Relaxed surfaces of CaSrMgB2O6 (Cm)

Miller indices refer to the conventional cell with roughly a = 8.9 Å, b = 5.1 Å, c = 6.0 Å, beta = 118.5°. A slab's termination, or an adsorbate's site, needn't be the most stable one. Unless it was free, the lattice is the bulk crystal's, which may come from another functional.

A (001) slab (4 B, 2 Ca, 2 Mg, 12 O and 2 Sr atoms), relaxed in r2SCAN with the first 10 atoms held:
22
Lattice="5.0993 0 0 -2.5496 4.4432 0 0 0 23.9957" pbc="T T F"
O 0 1.929 10.252
B 0 3.235 10.646
O -1.177 3.939 10.822
O 1.177 3.939 10.822
Ca 2.55 1.699 11.026
Sr 2.55 4.319 12.969
O -1.195 2.091 13.17
O 1.195 2.091 13.17
B 0 2.755 13.408
O 0 4.019 13.932
Sr 0 2.686 7.811
O 1.365 0.527 7.924
O 3.734 0.527 7.924
B 2.55 1.178 8.148
O 2.55 2.472 8.636
Mg 2.55 4.422 9.357
Mg 2.55 1.613 14.741
O 2.55 3.491 15.544
B 0 0.371 15.938
O 1.181 1.04 16.106
O 3.919 1.04 16.106
Ca 0 3.36 16.146

A (010) slab (10 B, 5 Ca, 5 Mg, 30 O and 5 Sr atoms), relaxed in r2SCAN:
55
Lattice="6.0058 0 0 -1.7422 7.7967 0 0 0 27.9879" pbc="T T F"
O 1.906 7.712 7.791
O 0.751 0.27 8.071
Sr 4.874 1.76 8.503
O 2.673 5.615 8.702
B 2.441 6.986 8.747
B 1.67 0.698 8.95
O 2.253 1.958 8.999
Mg 2.199 3.848 9.196
Ca -1.11 5.968 9.188
O 2.938 7.628 9.955
O 0.59 4.231 10.216
O 0.042 7.715 10.163
O 3.828 3.637 10.295
Mg 0.081 0.072 11.417
O 0.329 2.12 11.388
B 0.466 3.476 11.384
Ca 2.783 1.655 11.496
B 3.944 4.359 11.464
O 4.246 5.695 11.495
Sr 1.546 6.218 11.519
O 3.662 3.689 12.64
O 0.613 4.149 12.607
O 4.51 0.302 12.793
O -0.198 7.59 12.823
B 1.718 0.491 13.994
O 1.996 1.829 13.994
Sr 5.385 2.342 13.994
Mg 2.156 3.912 13.994
Ca -1.081 5.56 13.994
O 2.48 6.047 13.994
B 2.652 7.409 13.994
O 4.51 0.302 15.195
O -0.198 7.59 15.165
O 3.662 3.689 15.348
O 0.613 4.149 15.381
Ca 2.783 1.655 16.491
B 3.944 4.359 16.524
O 4.246 5.695 16.492
Sr 1.546 6.218 16.469
Mg 0.081 0.072 16.571
O 0.329 2.12 16.6
B 0.466 3.476 16.604
O 3.828 3.637 17.693
O 0.59 4.231 17.772
O 0.042 7.715 17.825
O 2.938 7.628 18.033
Mg 2.199 3.848 18.792
Ca -1.11 5.968 18.8
B 1.67 0.698 19.038
O 2.253 1.958 18.989
B 2.441 6.986 19.241
O 2.673 5.615 19.285
Sr 4.874 1.76 19.485
O 0.751 0.27 19.917
O 1.906 7.712 20.196

A (11-2) slab (8 B, 4 Ca, 4 Mg, 24 O and 4 Sr atoms), relaxed in r2SCAN with the first 22 atoms held:
44
Lattice="5.1227 0 0 -2.4524 9.0937 0 0 0 24.3965" pbc="T T F"
O 1.464 5.202 10.263
O 4.907 0.311 10.37
Sr 2.392 0.141 10.495
O -0.865 4.888 10.739
B 0.268 5.647 10.795
O 0.863 2.379 10.906
Mg 2.592 3.608 10.89
B -0.234 1.563 10.968
Ca 2.79 7.046 11.323
O 0.293 6.866 11.446
O 3.718 2 11.571
O -1.074 8.806 12.826
O 2.369 3.916 12.933
Sr -0.146 3.746 13.058
O 1.72 8.493 13.302
B 0.183 0.157 13.358
B 2.351 5.167 13.531
O 3.447 5.984 13.468
Mg 0.054 7.213 13.453
Ca 2.704 1.557 13.886
O 0.207 1.377 14.009
O 1.18 5.605 14.134
O -0.015 5.708 7.783
O 3.974 1.617 7.948
Sr 2.562 5.71 8.004
O 1.559 1.366 8.226
B 2.726 2.067 8.236
B 0.011 7.012 8.287
Mg -0.016 0.068 8.378
O 1.18 7.724 8.36
O 2.676 3.389 8.747
Ca 0.172 3.399 8.786
O -1.179 7.55 8.814
O 3.791 3.27 15.506
O -0.095 7.421 15.701
Sr 2.46 7.404 15.658
O 3.447 0.438 15.963
Mg -0.028 1.687 15.966
O 1.404 3.178 15.955
B 2.615 3.82 16.058
B -0.141 8.791 16.133
Ca 0.049 5.064 16.163
O 1.111 0.18 16.536
O 2.709 5.09 16.597

A (201) slab (8 B, 4 Ca, 4 Mg, 24 O and 4 Sr atoms), relaxed in r2SCAN with the first 17 atoms held:
44
Lattice="5.0993 0 0 -2.5496 9.0232 0 0 0 24.9522" pbc="T T F"
O 0 1.061 10.426
Ca 2.55 0.422 10.921
B 0 5.305 10.875
Mg 2.55 3.613 11.198
Sr 2.55 6.831 11.433
B 0 1.891 11.509
O 0 6.025 12.04
O 1.177 2.359 12.063
O 3.922 2.359 12.063
O -1.355 8.511 12.889
O 1.355 8.511 12.889
O 2.55 4.668 13.021
Ca 0 4.029 13.515
B 2.55 8.911 13.47
Mg 0 7.22 13.792
Sr 2.55 1.414 14.028
B 2.55 5.498 14.104
O 0.878 1.593 7.78
O 2.171 3.618 7.805
O -0.167 6.143 7.892
B 2.034 2.249 8.122
Sr -0.408 3.612 8.266
Ca 2.183 5.848 8.376
Mg 4.844 0.274 8.733
B -0.256 7.228 8.724
O 3.041 1.685 8.896
O -1.485 7.705 9.16
O 0.922 7.794 9.252
O -1.207 4.865 10.342
O 1.186 4.887 10.302
O -0.003 0.9 14.365
O 1.335 5.917 14.616
O -1.369 5.89 14.704
O 0.294 8.512 15.59
O 1.17 2.998 15.774
Mg -0.037 1.444 16.167
O 3.519 2.752 16.172
B 2.333 3.456 16.391
Ca 2.03 7.052 16.531
B -0.531 8.206 16.663
Sr -0.289 4.808 16.872
O -1.722 8.876 16.913
O 2.308 4.62 17.122
O -0.177 7.1 17.407
